Relaxed structures from a DFT study of a vacancy of O in Si2N2O (Cmc21)

They can include metastable forms, forms that only their symmetry keeps from distorting, and reference structures, such as a clean host or a free molecule. Many lattices were held, and may come from another functional. Learned potentials proposed many of the starting structures, and made any amorphous part.

A supercell with the defect (64 N, 31 O and 64 Si atoms, charge -2), relaxed in r2SCAN:
159
Lattice="4.4423 8.2515 -9.7118 -4.4423 -8.2515 -9.7118 -13.327 -2.7505 0" pbc="T T T"
N -1.89 -0.8 -18.76
Si -1.358 -0.627 -17.126
Si -11.811 -3.579 -16.998
Si -10.538 -0.847 -17.04
Si -7.347 -0.831 -17.012
O -8.936 -1.126 -16.844
O -13.287 -4.064 -16.517
N -2.442 -2 -16.297
N -11.385 -2.088 -16.224
N -6.435 -2.07 -16.236
N -6.937 0.673 -16.247
N -2.069 0.668 -16.138
Si -10.437 -4.668 -14.584
Si -11.774 -1.944 -14.568
Si -6.001 -1.922 -14.575
Si -2.835 -1.892 -14.647
Si -10.469 0.805 -14.587
Si -7.309 0.82 -14.574
Si -7.296 -4.687 -14.543
Si -1.604 0.82 -14.537
O -4.428 -1.596 -14.366
O -8.868 -4.341 -14.309
O -8.89 1.127 -14.347
O -0.014 1.139 -14.304
N -10.797 -6.183 -13.816
N -11.378 -3.447 -13.809
N -6.378 -3.427 -13.808
N -2.489 -3.41 -13.835
N -10.837 -0.698 -13.821
N -6.93 -0.682 -13.811
N -1.951 -0.683 -13.776
N -6.39 2.062 -13.814
N -2.486 2.093 -13.769
Si -2.866 -3.561 -12.167
Si -10.464 -0.832 -12.152
Si 1.559 4.667 -12.161
Si -7.221 -6.387 -12.072
Si -10.404 -6.339 -12.141
Si -11.739 -3.595 -12.138
Si -6.019 -3.577 -12.132
Si -7.312 -0.825 -12.141
Si -1.564 -0.83 -12.127
Si -6.016 1.928 -12.134
Si -2.873 1.928 -12.114
Si -1.59 4.674 -12.131
O -8.839 -6.671 -11.877
O -13.313 -3.909 -11.868
O -4.438 -3.862 -11.901
O -8.888 -1.151 -11.908
O -4.446 1.581 -11.883
O -0.018 4.325 -11.91
N -15.304 -7.575 -11.406
N -11.385 -7.559 -11.394
N -10.79 -4.823 -11.391
N -6.915 -4.822 -11.375
N -11.378 -2.078 -11.389
N -6.394 -2.062 -11.38
N -2.487 -2.069 -11.374
N -10.841 0.672 -11.402
N -6.951 0.687 -11.386
N -1.934 0.688 -11.368
N -6.374 3.439 -11.396
N -2.526 3.444 -11.361
N 1.909 6.172 -11.432
Si -16.528 -10.17 -9.757
Si 1.557 6.304 -9.751
Si -14.986 -7.47 -9.722
Si -11.799 -7.436 -9.726
Si -10.423 -4.702 -9.715
Si -7.235 -4.743 -9.692
Si -11.735 -1.936 -9.714
Si -6.027 -1.917 -9.707
Si -2.876 -1.922 -9.71
Si -10.481 0.825 -9.724
Si -7.325 0.842 -9.712
Si -1.568 0.829 -9.698
Si -6.066 3.619 -9.71
Si -2.903 3.587 -9.689
Si -1.585 6.326 -9.711
O -13.392 -7.201 -9.477
O -4.45 -1.583 -9.474
O 0.014 1.123 -9.452
O -8.903 1.153 -9.482
O -0.019 6.635 -9.484
Si -5.542 -7.496 -9.372
O -8.839 -4.477 -9.442
O -4.478 3.914 -9.438
N -15.482 -8.943 -8.967
N -11.392 -8.933 -8.966
N -10.9 -6.184 -8.964
N -11.337 -3.441 -8.964
N -2.517 -3.429 -8.957
N -10.811 -0.696 -8.97
N -6.946 -0.667 -8.955
N -6.397 2.082 -8.964
N -7.057 4.819 -8.979
N 1.883 4.775 -8.993
N -6.725 -6.178 -8.907
N -6.398 -3.416 -8.948
N -1.952 -0.679 -8.948
N -2.494 2.075 -8.946
N -1.966 4.822 -8.944
Si -10.459 -6.337 -7.309
Si -7.266 -6.328 -7.286
Si -11.734 -3.58 -7.294
Si -6.032 -3.57 -7.276
Si -2.88 -3.577 -7.282
Si -10.46 -0.805 -7.29
Si -7.311 -0.808 -7.28
Si -1.567 -0.827 -7.277
Si -6.004 1.944 -7.294
Si -2.859 1.92 -7.269
Si -1.568 4.681 -7.273
Si 1.597 4.755 -7.292
O -8.876 -6.609 -7.153
O -13.314 -3.899 -7.067
O -4.433 1.582 -7.052
O -4.455 -3.878 -7.025
O -8.884 -1.13 -7.034
O 0.009 4.404 -7.024
N -6.329 3.46 -6.552
N -15.295 -7.582 -6.543
N -10.827 -4.83 -6.536
N -6.953 -4.799 -6.508
N -11.372 -2.067 -6.544
N -6.39 -2.051 -6.525
N -2.486 -2.072 -6.525
N -10.833 0.703 -6.548
N -6.932 0.701 -6.531
N -1.936 0.678 -6.517
N -2.483 3.426 -6.513
Si -10.462 -4.681 -4.862
Si -11.746 -1.921 -4.867
Si -6.013 -1.917 -4.852
Si -10.456 0.844 -4.874
Si -7.302 0.842 -4.857
Si -7.314 -4.672 -4.842
Si -2.854 -1.924 -4.845
Si -1.569 0.821 -4.831
O -8.892 -4.36 -4.6
O -4.436 -1.607 -4.614
O -8.876 1.155 -4.614
O 0.01 1.155 -4.633
N -2.51 -3.457 -4.123
N -11.387 -3.439 -4.126
N -6.404 -3.417 -4.09
N -10.82 -0.676 -4.122
N -6.933 -0.671 -4.102
N -1.928 -0.693 -4.093
N -2.484 2.063 -4.077
Si -11.767 -3.582 -2.446
Si -10.486 -0.845 -2.433
Si -7.323 -0.819 -2.432
Si -1.561 -0.798 -2.384
O -13.319 -3.995 -2.22
O -8.896 -1.133 -2.191
N -11.403 -2.085 -1.703
N -6.406 -2.067 -1.673
N -1.813 0.692 -1.632
